Relaxed crystal structures

Na3NbO4 (Pmn21), relaxed in r2SCAN+U:
{"group": "Pmn2_1", "cell": {"a": 7.268, "b": 6.267, "c": 5.507}, "sites": [["Na", "2a", 0, 0.1682, 0], ["Na", "4b", 0.2443, 0.3314, 0.4995], ["Nb", "2a", 0, 0.8302, 0.4834], ["O", "2a", 0, 0.1133, 0.5836], ["O", "2a", 0, 0.827, 0.1483], ["O", "4b", 0.2113, 0.6879, 0.5843]]}
